Relaxed structures from a DFT study of V on Si's site at the C core of the basal 30° Shockley partial in SiC (P63mc)

They can include metastable forms and reference structures, such as a clean host or a free molecule. Learned potentials proposed many of the starting structures, and made any amorphous part.

The defect in the dipole's cell (C448Si447V, net moment 1 μB), relaxed in r2SCAN:
896
Lattice="19.1785 -20.1684 -0.681 18.2296 20.1684 0.7312 0 0 12.3107" pbc="T T T"
Si 20.819 -2.2 0.135
C 15.398 -0.334 0.09
V 11.871 0.318 0.094
C 17.269 -17.957 0.191
Si 20.833 -17.332 0.194
C 20.886 -15.442 0.248
C 20.898 -5.353 0.243
Si 19.106 -4.73 0.232
C 19.053 -2.835 0.161
C 24.433 -2.799 0.186
Si 15.492 -2.224 0.198
Si 26.209 -2.137 0.197
C 15.552 -15.435 0.286
Si 19.112 -14.809 0.259
C 19.14 -12.914 0.291
C 24.499 -12.923 0.313
Si 15.585 -12.29 0.326
Si 20.924 -12.289 0.291
C 15.593 -10.406 0.327
C 20.932 -10.398 0.303
Si 17.37 -9.774 0.303
Si 22.714 -9.761 0.323
C 17.363 -7.882 0.286
C 22.707 -7.86 0.317
Si 15.584 -7.265 0.302
Si 20.919 -7.244 0.285
C 15.565 -5.381 0.276
Si 13.785 -4.764 0.318
Si 24.474 -4.695 0.279
C 13.744 -2.874 0.286
C 13.805 -12.905 0.365
C 10.257 -10.392 0.429
C 26.286 -10.399 0.383
Si 12.037 -9.777 0.378
Si 28.07 -9.765 0.449
C 12.034 -7.896 0.36
Si 10.254 -7.29 0.421
Si 26.285 -7.21 0.391
C 10.25 -5.418 0.427
C 26.281 -5.298 0.358
Si 10.262 -2.326 0.354
C 28.067 -7.853 0.476
Si 8.482 -4.786 0.5
Si 29.896 -4.698 0.543
C 8.491 -2.905 0.541
C 31.674 -5.35 0.596
C 29.94 -2.801 0.603
Si 8.651 0.259 0.597
C 3.221 -2.844 0.666
Si 5 -2.22 0.651
Si 31.754 -2.191 0.689
C 5.075 -0.325 0.747
C 31.88 -0.297 0.836
Si 3.325 0.314 0.776
Si 35.421 0.321 0.837
Si 30.142 0.344 0.91
C 3.424 2.204 0.871
Si 7.043 2.794 0.933
C 8.839 2.125 0.978
C 30.202 2.242 1.025
Si 33.739 2.845 0.961
C 7.085 4.691 0.992
Si 5.299 5.342 0.963
Si 7.108 7.866 1.039
Si 28.48 2.971 1.142
Si 10.693 5.303 1.115
Si 32.017 5.373 1.07
C 10.688 7.217 1.12
C 28.49 4.827 1.163
Si 26.709 5.42 1.241
C 26.708 7.297 1.232
Si 12.471 7.855 1.202
Si 28.487 7.903 1.174
C 12.464 9.756 1.213
Si 24.926 10.399 1.229
C 24.929 12.28 1.225
Si 12.473 12.924 1.247
C 24.998 2.252 1.315
Si 12.509 2.788 1.341
C 12.495 4.691 1.253
C 23.182 4.753 1.322
Si 16.075 5.348 1.323
Si 21.403 5.372 1.342
C 16.051 7.245 1.28
C 21.383 7.264 1.309
Si 17.827 7.876 1.302
Si 23.153 7.896 1.284
C 17.818 9.765 1.291
C 23.149 9.776 1.266
Si 14.248 10.391 1.26
Si 19.597 10.399 1.292
C 14.253 12.292 1.281
C 19.604 12.293 1.3
Si 17.828 12.915 1.308
Si 23.159 12.909 1.271
C 17.853 14.805 1.339
C 23.175 14.792 1.302
Si 16.082 15.438 1.338
Si 21.411 15.432 1.337
Si 25.074 0.353 1.437
C 14.328 2.18 1.414
C 19.705 2.215 1.427
Si 17.915 2.835 1.425
Si 23.223 2.865 1.371
C 17.864 4.725 1.356
C 16.133 17.334 1.399
Si 17.923 17.964 1.417
C 23.343 -0.297 1.527
Si 19.808 0.32 1.535
C 18.003 19.859 1.495
C 18.061 -0.324 1.576
Si 14.456 0.283 1.61
C 19.93 -17.959 1.719
Si 18.166 -17.329 1.738
C 16.396 -2.851 1.737
C 21.731 -2.822 1.696
Si 18.152 -2.212 1.689
Si 23.502 -2.181 1.69
C 18.215 -15.44 1.793
Si 16.446 -14.806 1.824
Si 21.79 -14.814 1.797
C 21.817 -12.915 1.828
Si 18.251 -12.291 1.835
Si 23.605 -12.292 1.85
C 18.26 -10.403 1.841
Si 20.039 -9.768 1.839
C 14.696 -7.885 1.85
C 20.032 -7.872 1.825
Si 18.249 -7.255 1.818
C 18.228 -5.367 1.783
C 23.582 -5.334 1.82
Si 16.443 -4.744 1.797
Si 21.783 -4.718 1.776
C 27.207 -2.72 1.816
Si 12.843 -2.267 1.837
C 12.709 -0.42 1.78
C 16.471 -12.914 1.855
Si 12.924 -12.277 1.915
C 12.928 -10.4 1.909
C 23.609 -10.395 1.868
Si 14.703 -9.775 1.869
Si 25.393 -9.757 1.913
C 25.388 -7.846 1.919
Si 12.915 -7.272 1.888
Si 23.598 -7.229 1.861
C 12.897 -5.387 1.875
Si 27.192 -4.653 1.903
Si 9.364 -9.777 1.977
C 9.362 -7.901 1.966
Si 7.59 -7.277 2.025
Si 28.966 -7.222 2.033
C 7.599 -5.401 2.048
Si 11.116 -4.768 1.952
C 11.072 -2.847 1.964
C 28.976 -5.317 2.05
Si 5.84 -4.75 2.107
Si 7.667 -2.259 2.121
Si 29.052 -2.159 2.144
Si 32.582 -4.722 2.159
C 5.878 -2.855 2.165
C 32.633 -2.825 2.227
Si 2.349 -2.208 2.216
C 7.827 -0.365 2.198
Si 34.432 -2.201 2.266
C 2.42 -0.313 2.292
Si 0.667 0.319 2.315
Si 6.023 0.29 2.278
Si 27.636 0.55 2.347
C 34.521 -0.306 2.365
Si 32.762 0.329 2.402
C 6.123 2.177 2.442
Si 4.341 2.822 2.428
C 29.274 -0.293 2.455
C 32.845 2.219 2.495
C 4.392 4.715 2.486
Si 9.777 2.727 2.612
Si 31.092 2.86 2.566
C 9.789 4.646 2.619
C 31.125 4.749 2.615
Si 7.998 5.312 2.555
C 8.006 7.224 2.582
Si 9.791 7.852 2.649
C 27.62 2.369 2.705
Si 29.37 5.417 2.695
C 29.376 7.294 2.704
C 9.786 9.758 2.677
Si 11.569 10.394 2.743
Si 25.851 2.918 2.825
C 25.827 4.791 2.798
Si 13.394 5.331 2.793
Si 24.054 5.397 2.844
C 13.375 7.233 2.757
C 18.72 7.255 2.848
C 24.043 7.282 2.821
Si 15.154 7.866 2.807
Si 20.493 7.884 2.845
Si 25.817 7.903 2.778
C 15.144 9.759 2.804
C 20.486 9.77 2.829
C 25.815 9.776 2.76
Si 16.925 10.394 2.827
Si 22.262 10.402 2.81
C 11.569 12.302 2.771
C 16.932 12.291 2.842
C 22.268 12.291 2.812
Si 15.153 12.916 2.829
Si 20.496 12.915 2.839
C 11.602 2.123 2.884
C 22.356 2.23 2.93
Si 15.233 2.819 2.944
C 15.188 4.71 2.862
C 20.526 4.736 2.892
Si 18.744 5.36 2.887
C 15.179 14.808 2.861
C 20.518 14.802 2.87
Si 18.75 15.436 2.888
C 18.796 17.33 2.945
C 26.055 -0.247 2.99
Si 22.447 0.335 3.047
C 17.034 2.203 2.972
Si 20.576 2.847 2.951
C 15.416 -0.342 3.141
C 20.701 -0.312 3.094
Si 17.155 0.307 3.092
C 19.052 -2.835 3.242
Si 20.816 -2.199 3.215
C 17.269 -17.957 3.268
Si 20.835 -17.333 3.27
C 20.887 -15.442 3.325
Si 19.112 -14.81 3.337
C 20.897 -5.354 3.323
Si 19.106 -4.73 3.311
C 24.449 -2.787 3.262
Si 15.497 -2.231 3.267
Si 26.237 -2.117 3.28
Si 11.804 0.237 3.311
C 15.552 -15.435 3.363
C 13.806 -12.905 3.443
C 19.14 -12.914 3.369
C 24.498 -12.922 3.39
Si 15.585 -12.29 3.402
Si 20.925 -12.29 3.369
C 15.593 -10.406 3.401
C 20.932 -10.398 3.38
Si 17.37 -9.775 3.38
Si 22.713 -9.762 3.401
C 12.034 -7.897 3.438
C 17.365 -7.883 3.363
C 22.706 -7.862 3.395
Si 15.586 -7.267 3.379
Si 20.919 -7.245 3.363
C 15.569 -5.385 3.351
C 26.283 -5.298 3.434
Si 13.789 -4.774 3.397
Si 24.48 -4.689 3.356
C 13.755 -2.894 3.356
C 10.256 -10.391 3.507
C 26.287 -10.401 3.46
Si 12.037 -9.778 3.454
Si 28.07 -9.766 3.526
Si 10.253 -7.291 3.49
Si 26.285 -7.21 3.468
C 10.248 -5.421 3.499
C 28.067 -7.854 3.553
Si 8.478 -4.792 3.588
Si 29.894 -4.699 3.625
C 8.476 -2.918 3.65
Si 10.232 -2.322 3.606
C 31.673 -5.35 3.674
C 3.221 -2.844 3.737
C 29.936 -2.803 3.693
Si 5.001 -2.221 3.72
Si 31.749 -2.187 3.774
C 5.082 -0.325 3.792
Si 3.328 0.313 3.834
Si 8.598 0.263 3.843
C 31.86 -0.293 3.933
Si 35.423 0.321 3.915
C 3.426 2.203 3.946
Si 30.102 0.352 4.005
Si 7.035 2.804 4.019
Si 33.739 2.845 4.038
Si 5.298 5.345 4.041
C 8.811 2.139 4.08
C 30.205 2.24 4.109
C 7.081 4.697 4.072
Si 32.018 5.373 4.147
Si 7.11 7.862 4.116
C 10.222 -0.511 4.167
Si 28.474 2.927 4.229
C 28.486 4.802 4.245
Si 10.698 5.297 4.19
C 10.689 7.213 4.196
C 12.501 4.685 4.322
Si 26.712 5.414 4.319
C 26.709 7.294 4.31
Si 12.472 7.854 4.279
Si 28.487 7.905 4.252
C 12.464 9.755 4.291
C 23.149 9.776 4.343
Si 14.248 10.39 4.337
Si 24.926 10.399 4.306
C 24.93 12.281 4.302
Si 12.472 12.924 4.324
Si 23.159 12.909 4.346
C 24.998 2.261 4.39
Si 12.536 2.791 4.416
Si 23.224 2.866 4.446
C 17.863 4.724 4.434
C 23.181 4.754 4.399
Si 16.074 5.346 4.401
Si 21.404 5.373 4.418
C 16.051 7.244 4.358
C 21.383 7.265 4.386
Si 17.827 7.875 4.38
Si 23.153 7.896 4.361
C 17.818 9.765 4.369
Si 19.596 10.399 4.37
C 14.253 12.291 4.358
C 19.604 12.292 4.378
Si 17.828 12.915 4.386
C 17.854 14.805 4.417
C 23.175 14.793 4.375
Si 16.082 15.438 4.416
Si 21.411 15.432 4.413
Si 25.113 0.37 4.498
C 14.356 2.187 4.49
C 19.703 2.215 4.506
Si 17.913 2.834 4.503
C 16.134 17.333 4.477
Si 17.923 17.964 4.494
C 23.364 -0.289 4.587
Si 19.8 0.319 4.616
C 18.003 19.859 4.573
C 18.047 -0.322 4.659
Si 14.541 0.292 4.667
C 19.933 -17.96 4.796
Si 18.167 -17.33 4.816
C 16.389 -2.847 4.818
C 21.735 -2.82 4.771
Si 18.147 -2.211 4.768
Si 23.507 -2.174 4.762
C 12.854 -0.374 4.773
C 18.215 -15.44 4.871
Si 16.446 -14.807 4.902
Si 21.788 -14.811 4.874
C 16.47 -12.913 4.933
C 21.816 -12.913 4.906
Si 18.251 -12.291 4.913
Si 23.605 -12.292 4.928
C 18.26 -10.403 4.919
C 23.609 -10.395 4.946
Si 14.708 -9.78 4.947
Si 20.038 -9.768 4.916
C 14.707 -7.898 4.928
C 20.031 -7.873 4.903
Si 18.247 -7.255 4.896
Si 23.598 -7.229 4.937
C 18.225 -5.366 4.861
C 23.584 -5.334 4.894
Si 16.44 -4.742 4.876
Si 21.785 -4.716 4.853
C 27.198 -2.73 4.897
Si 12.88 -2.27 4.893
Si 12.924 -12.277 4.992
C 12.929 -10.399 4.986
Si 25.393 -9.758 4.99
C 9.365 -7.893 5.045
C 25.388 -7.846 4.996
Si 12.931 -7.293 4.967
C 12.929 -5.428 4.954
Si 11.156 -4.843 5.024
Si 27.189 -4.657 4.981
C 11.17 -3.013 5.029
Si 9.365 -9.773 5.056
Si 7.589 -7.279 5.104
Si 28.965 -7.224 5.11
C 7.591 -5.406 5.129
C 28.974 -5.32 5.129
Si 5.83 -4.756 5.185
Si 32.584 -4.723 5.236
C 5.845 -2.869 5.244
Si 7.604 -2.251 5.202
Si 29.023 -2.147 5.223
C 32.638 -2.828 5.303
Si 2.355 -2.208 5.293
Si 34.434 -2.201 5.342
C 7.616 -0.357 5.295
C 2.438 -0.313 5.369
C 34.528 -0.306 5.44
Si 0.675 0.318 5.392
Si 5.929 0.304 5.367
C 29.162 -0.262 5.516
Si 32.774 0.331 5.47
C 6.1 2.19 5.521
Si 4.332 2.833 5.507
C 32.848 2.22 5.573
Si 31.096 2.863 5.64
C 4.387 4.722 5.563
Si 8.001 5.312 5.632
Si 9.799 2.741 5.681
C 9.795 4.654 5.697
C 31.126 4.751 5.692
C 8.007 7.224 5.66
Si 9.792 7.851 5.727
C 27.591 2.372 5.778
Si 29.371 5.42 5.764
C 13.373 7.229 5.834
C 29.377 7.295 5.779
C 9.786 9.757 5.754
C 25.816 9.778 5.837
Si 11.569 10.394 5.82
C 11.569 12.302 5.848
C 10.245 -0.518 5.906
C 11.636 2.152 5.948
Si 25.837 2.928 5.9
C 15.188 4.712 5.943
C 25.821 4.798 5.878
Si 13.392 5.325 5.873
Si 24.05 5.4 5.922
C 18.721 7.255 5.925
C 24.041 7.284 5.898
Si 15.153 7.865 5.885
Si 20.494 7.884 5.922
Si 25.817 7.903 5.855
C 15.143 9.758 5.882
C 20.486 9.771 5.907
Si 16.925 10.394 5.905
Si 22.263 10.403 5.887
C 16.932 12.291 5.919
C 22.269 12.292 5.89
Si 15.153 12.915 5.907
Si 20.496 12.915 5.917
C 15.18 14.807 5.939
C 20.519 14.803 5.948
C 25.948 -0.284 6.046
C 22.36 2.23 6.007
Si 15.235 2.821 6.026
Si 20.578 2.847 6.029
C 20.528 4.736 5.969
Si 18.745 5.36 5.965
Si 18.751 15.437 5.965
C 18.799 17.331 6.023
Si 22.459 0.335 6.114
Si 27.59 0.554 6.141
C 17.035 2.205 6.055
C 15.4 -0.333 6.247
C 20.71 -0.311 6.167
Si 11.87 0.263 6.21
Si 17.149 0.31 6.188
C 17.269 -17.957 6.346
Si 20.833 -17.332 6.349
C 19.055 -2.835 6.317
C 24.433 -2.799 6.341
Si 20.82 -2.2 6.29
C 15.552 -15.435 6.441
C 20.886 -15.442 6.403
Si 19.112 -14.809 6.415
C 19.14 -12.914 6.446
Si 20.924 -12.289 6.446
C 17.363 -7.881 6.442
Si 20.919 -7.244 6.44
C 15.564 -5.379 6.432
C 20.898 -5.354 6.399
Si 19.107 -4.73 6.387
Si 24.474 -4.695 6.434
C 13.746 -2.868 6.443
Si 15.495 -2.222 6.355
Si 26.209 -2.136 6.352
C 13.805 -12.905 6.521
C 24.5 -12.925 6.468
Si 15.585 -12.29 6.481
C 15.593 -10.406 6.482
C 20.932 -10.398 6.458
C 26.287 -10.401 6.537
Si 12.036 -9.778 6.534
Si 17.369 -9.774 6.459
Si 22.714 -9.761 6.478
C 12.033 -7.897 6.517
C 22.707 -7.86 6.473
Si 15.584 -7.264 6.457
Si 26.285 -7.21 6.546
C 26.281 -5.298 6.513
Si 13.784 -4.761 6.474
Si 10.252 -2.32 6.499
C 10.257 -10.393 6.585
Si 28.07 -9.765 6.603
C 28.066 -7.853 6.631
Si 10.253 -7.288 6.577
C 10.25 -5.416 6.582
Si 8.48 -4.786 6.655
Si 29.896 -4.698 6.698
C 8.488 -2.907 6.695
Si 8.667 0.249 6.747
C 31.674 -5.349 6.751
C 3.221 -2.844 6.821
C 29.94 -2.801 6.758
Si 4.999 -2.221 6.806
Si 31.754 -2.191 6.845
C 5.073 -0.326 6.903
Si 3.324 0.313 6.931
C 31.88 -0.297 6.992
Si 35.421 0.321 6.992
C 3.423 2.203 7.026
Si 30.142 0.344 7.065
C 8.845 2.117 7.138
Si 7.048 2.79 7.089
Si 33.739 2.845 7.116
C 7.088 4.687 7.147
Si 5.301 5.34 7.117
C 30.202 2.242 7.181
Si 32.017 5.373 7.225
Si 7.11 7.863 7.193
Si 28.48 2.971 7.297
C 28.49 4.827 7.319
Si 10.697 5.3 7.271
C 10.689 7.215 7.275
Si 28.487 7.903 7.329
C 12.496 4.686 7.406
Si 26.709 5.42 7.396
C 16.052 7.246 7.435
C 26.708 7.297 7.388
Si 12.472 7.856 7.356
Si 23.153 7.896 7.44
C 12.464 9.756 7.368
C 17.818 9.765 7.446
C 23.149 9.776 7.422
Si 14.249 10.391 7.415
Si 19.597 10.399 7.447
Si 24.926 10.399 7.384
C 14.254 12.292 7.436
C 24.929 12.28 7.381
Si 12.473 12.924 7.402
Si 23.159 12.909 7.426
C 24.998 2.252 7.471
Si 12.524 2.788 7.5
Si 23.223 2.865 7.527
C 17.865 4.726 7.511
C 23.181 4.753 7.477
Si 16.077 5.35 7.478
Si 21.403 5.372 7.497
C 21.383 7.264 7.464
Si 17.828 7.876 7.457
C 19.604 12.293 7.455
Si 17.828 12.915 7.463
C 17.853 14.805 7.494
C 23.175 14.792 7.458
Si 16.082 15.438 7.493
Si 21.411 15.431 7.493
Si 25.074 0.353 7.593
C 14.34 2.189 7.573
C 19.706 2.216 7.582
Si 17.917 2.837 7.58
C 16.133 17.334 7.555
Si 17.923 17.964 7.572
C 18.003 19.859 7.65
C 18.064 -0.322 7.731
C 23.344 -0.297 7.682
Si 19.81 0.32 7.69
Si 18.153 -2.211 7.844
Si 23.502 -2.181 7.845
Si 14.455 0.298 7.757
C 19.93 -17.959 7.874
Si 18.166 -17.329 7.894
C 18.214 -15.44 7.948
C 18.227 -5.366 7.938
Si 21.783 -4.718 7.932
C 16.397 -2.848 7.893
C 21.731 -2.822 7.852
C 12.665 -0.351 7.854
Si 16.446 -14.806 7.979
Si 21.79 -14.814 7.951
C 16.471 -12.914 8.011
C 21.817 -12.915 7.983
Si 18.251 -12.291 7.99
Si 23.605 -12.291 8.004
C 18.26 -10.403 7.996
C 23.609 -10.394 8.023
Si 14.703 -9.774 8.024
Si 20.039 -9.768 7.994
C 14.695 -7.884 8.005
C 20.031 -7.872 7.981
Si 12.914 -7.27 8.043
Si 18.249 -7.254 7.974
Si 23.598 -7.229 8.016
C 12.895 -5.384 8.028
C 23.582 -5.334 7.975
Si 16.443 -4.741 7.952
C 27.207 -2.72 7.971
Si 12.832 -2.235 7.973
Si 12.924 -12.277 8.071
C 12.928 -10.4 8.064
Si 9.364 -9.776 8.132
Si 25.393 -9.757 8.067
C 9.362 -7.9 8.121
C 25.388 -7.846 8.074
Si 11.116 -4.761 8.104
Si 27.191 -4.653 8.059
C 11.07 -2.834 8.112
Si 7.59 -7.276 8.18
Si 28.966 -7.222 8.188
C 7.599 -5.4 8.204
C 28.976 -5.317 8.205
Si 5.839 -4.749 8.262
Si 32.582 -4.722 8.314
C 5.877 -2.855 8.32
Si 7.666 -2.257 8.275
Si 29.052 -2.159 8.299
C 7.824 -0.364 8.35
C 32.633 -2.825 8.382
Si 2.349 -2.208 8.371
Si 34.432 -2.201 8.421
C 2.42 -0.313 8.448
Si 6.024 0.29 8.431
C 34.521 -0.306 8.52
Si 0.667 0.319 8.471
Si 27.636 0.55 8.503
C 29.275 -0.293 8.61
Si 32.762 0.329 8.557
C 6.122 2.177 8.595
Si 4.341 2.822 8.582
C 4.392 4.715 8.64
C 32.845 2.219 8.651
Si 31.092 2.86 8.721
Si 7.998 5.314 8.71
C 8.006 7.226 8.737
Si 9.777 2.733 8.766
C 9.788 4.652 8.774
C 31.125 4.749 8.77
Si 9.791 7.855 8.804
C 9.786 9.759 8.832
C 27.62 2.369 8.86
Si 13.396 5.339 8.944
Si 29.37 5.417 8.85
C 13.376 7.238 8.908
C 29.376 7.294 8.86
Si 25.817 7.903 8.933
C 25.815 9.777 8.915
Si 11.569 10.395 8.898
C 11.57 12.302 8.926
C 11.603 2.138 9.037
Si 25.851 2.918 8.98
C 15.19 4.716 9.017
C 20.526 4.736 9.048
C 25.827 4.791 8.953
Si 18.744 5.36 9.043
Si 24.054 5.397 9
C 18.72 7.255 9.003
C 24.042 7.282 8.976
Si 15.155 7.869 8.962
Si 20.493 7.884 9
C 15.145 9.761 8.96
C 20.486 9.77 8.985
Si 16.926 10.395 8.983
Si 22.262 10.402 8.965
C 16.932 12.292 8.997
C 22.268 12.291 8.968
Si 15.153 12.916 8.985
Si 20.496 12.915 8.995
C 15.179 14.808 9.017
C 20.518 14.802 9.026
Si 18.75 15.436 9.043
C 26.055 -0.247 9.146
C 17.037 2.206 9.129
C 22.356 2.23 9.085
Si 15.237 2.825 9.101
Si 20.576 2.847 9.107
C 18.796 17.33 9.101
C 20.701 -0.311 9.249
Si 17.155 0.31 9.243
Si 22.447 0.335 9.202
C 15.413 -0.334 9.286
C 17.269 -17.957 9.423
Si 20.834 -17.332 9.425
C 19.052 -2.835 9.397
C 24.449 -2.786 9.417
Si 15.494 -2.224 9.419
Si 20.816 -2.199 9.37
Si 26.237 -2.117 9.436
C 15.552 -15.435 9.518
C 20.886 -15.442 9.48
Si 19.112 -14.809 9.492
C 19.14 -12.914 9.524
C 24.497 -12.92 9.545
Si 20.924 -12.289 9.524
C 20.932 -10.398 9.535
Si 17.37 -9.774 9.536
C 17.363 -7.881 9.518
Si 15.584 -7.264 9.534
Si 20.919 -7.244 9.518
C 15.565 -5.38 9.506
C 20.897 -5.354 9.478
Si 13.785 -4.763 9.545
Si 19.106 -4.73 9.466
Si 24.48 -4.689 9.511
C 13.746 -2.874 9.497
Si 11.794 0.259 9.452
C 13.806 -12.905 9.598
Si 15.585 -12.29 9.557
C 15.593 -10.406 9.557
C 26.286 -10.399 9.615
Si 12.037 -9.777 9.61
Si 22.713 -9.762 9.556
C 12.033 -7.895 9.593
C 22.706 -7.861 9.551
Si 10.253 -7.289 9.644
Si 26.285 -7.209 9.623
C 26.283 -5.298 9.589
C 10.256 -10.391 9.663
Si 28.07 -9.765 9.681
C 28.067 -7.853 9.708
C 10.249 -5.418 9.652
Si 8.478 -4.79 9.743
C 31.673 -5.35 9.829
Si 29.894 -4.699 9.78
C 8.477 -2.913 9.805
C 29.936 -2.803 9.849
Si 10.233 -2.317 9.756
C 3.222 -2.843 9.893
Si 5.001 -2.22 9.876
Si 31.749 -2.187 9.929
C 5.082 -0.325 9.946
Si 3.328 0.313 9.989
Si 8.594 0.271 9.99
C 31.86 -0.293 10.088
Si 35.423 0.321 10.07
C 3.426 2.203 10.101
Si 30.102 0.352 10.16
C 8.805 2.149 10.231
Si 7.03 2.81 10.172
Si 33.739 2.845 10.193
C 7.077 4.702 10.226
Si 5.295 5.347 10.195
C 10.223 -0.5 10.304
C 30.205 2.24 10.265
Si 10.694 5.309 10.345
Si 32.018 5.373 10.302
Si 7.107 7.867 10.27
Si 28.474 2.927 10.384
C 28.486 4.802 10.4
C 10.688 7.221 10.35
Si 12.472 7.856 10.434
Si 28.487 7.905 10.407
C 12.465 9.757 10.446
C 24.998 2.261 10.545
C 12.502 4.709 10.469
Si 26.712 5.414 10.474
C 16.051 7.246 10.514
C 21.383 7.265 10.541
C 26.709 7.294 10.465
Si 17.827 7.876 10.535
Si 23.153 7.897 10.517
C 17.818 9.765 10.524
C 23.15 9.777 10.499
Si 14.249 10.391 10.492
Si 19.597 10.399 10.525
Si 24.926 10.4 10.461
C 14.254 12.292 10.514
C 19.604 12.292 10.533
C 24.93 12.282 10.458
Si 12.472 12.924 10.48
Si 17.828 12.915 10.541
Si 23.159 12.909 10.502
C 23.176 14.793 10.531
C 14.347 2.196 10.644
Si 12.523 2.821 10.557
Si 23.224 2.866 10.602
C 17.863 4.725 10.59
C 23.181 4.754 10.554
Si 16.074 5.348 10.557
Si 21.404 5.373 10.574
C 17.854 14.805 10.573
Si 16.082 15.438 10.571
Si 21.411 15.432 10.568
C 16.134 17.334 10.632
Si 17.923 17.964 10.65
C 23.364 -0.288 10.742
Si 25.113 0.37 10.653
C 19.703 2.215 10.662
Si 17.913 2.835 10.659
C 18.003 19.859 10.729
C 18.044 -0.321 10.812
Si 14.545 0.299 10.817
Si 19.798 0.319 10.77
C 21.735 -2.82 10.927
Si 18.145 -2.21 10.922
Si 23.507 -2.173 10.918
C 12.869 -0.389 10.873
C 19.933 -17.96 10.952
Si 18.167 -17.33 10.971
C 18.215 -15.44 11.026
Si 21.787 -14.81 11.03
C 18.224 -5.366 11.016
C 23.584 -5.334 11.049
Si 16.438 -4.74 11.03
Si 21.785 -4.716 11.008
C 16.385 -2.845 10.971
Si 12.87 -2.271 11.049
Si 16.446 -14.806 11.057
C 16.47 -12.913 11.088
C 21.816 -12.913 11.061
Si 12.924 -12.276 11.147
Si 18.251 -12.291 11.068
Si 23.604 -12.291 11.083
C 12.929 -10.399 11.141
C 18.26 -10.403 11.074
C 23.609 -10.394 11.102
Si 14.708 -9.78 11.102
Si 20.038 -9.768 11.072
Si 25.393 -9.757 11.145
C 14.706 -7.896 11.083
C 20.03 -7.872 11.059
Si 12.93 -7.29 11.12
Si 18.247 -7.254 11.051
Si 23.598 -7.229 11.092
C 12.928 -5.423 11.105
Si 27.189 -4.657 11.137
C 27.198 -2.73 11.052
Si 9.366 -9.772 11.21
C 9.365 -7.892 11.199
C 25.388 -7.845 11.152
Si 11.154 -4.842 11.179
C 11.164 -3.011 11.183
Si 7.589 -7.278 11.259
Si 28.965 -7.224 11.266
C 7.592 -5.404 11.284
C 28.974 -5.32 11.284
Si 5.831 -4.755 11.341
Si 32.584 -4.723 11.391
C 5.848 -2.867 11.4
Si 2.355 -2.208 11.449
Si 7.607 -2.249 11.358
Si 29.023 -2.147 11.378
C 7.616 -0.352 11.447
C 32.638 -2.828 11.458
Si 34.434 -2.201 11.498
C 2.438 -0.312 11.524
Si 0.675 0.318 11.548
Si 5.927 0.308 11.521
C 34.528 -0.306 11.595
Si 32.774 0.331 11.626
C 29.162 -0.262 11.671
C 6.097 2.193 11.675
C 32.848 2.22 11.728
Si 4.33 2.834 11.662
C 4.385 4.723 11.719
Si 9.777 2.776 11.826
Si 31.096 2.863 11.796
C 9.777 4.681 11.849
C 31.126 4.751 11.847
Si 7.991 5.326 11.787
C 8.001 7.234 11.815
C 27.591 2.372 11.934
Si 29.371 5.42 11.919
C 29.377 7.296 11.934
Si 9.79 7.854 11.882
C 9.786 9.759 11.91
C 10.22 -0.528 12.038
C 25.821 4.798 12.033
Si 13.391 5.33 12.028
C 13.373 7.233 11.99
Si 15.153 7.866 12.041
Si 25.817 7.904 12.01
C 15.143 9.76 12.037
C 25.816 9.779 11.992
Si 11.569 10.395 11.976
Si 22.262 10.403 12.043
C 11.57 12.302 12.004
C 22.269 12.292 12.045
C 11.59 2.266 12.072
Si 25.837 2.928 12.055
C 15.186 4.712 12.099
C 20.527 4.736 12.125
Si 18.745 5.36 12.12
Si 24.05 5.4 12.077
C 18.721 7.255 12.081
C 24.041 7.284 12.054
Si 20.493 7.884 12.078
C 20.486 9.771 12.062
Si 16.925 10.394 12.061
C 16.932 12.291 12.075
Si 15.153 12.915 12.062
Si 20.496 12.916 12.072
C 15.18 14.807 12.094
C 20.519 14.803 12.103
Si 18.751 15.437 12.121
C 25.948 -0.285 12.202
C 17.031 2.204 12.21
C 22.359 2.23 12.162
Si 15.229 2.821 12.181
Si 20.578 2.847 12.184
C 18.799 17.332 12.178
C 20.709 -0.312 12.322
Si 17.147 0.309 12.343
Si 22.458 0.335 12.269
Si 27.59 0.554 12.297
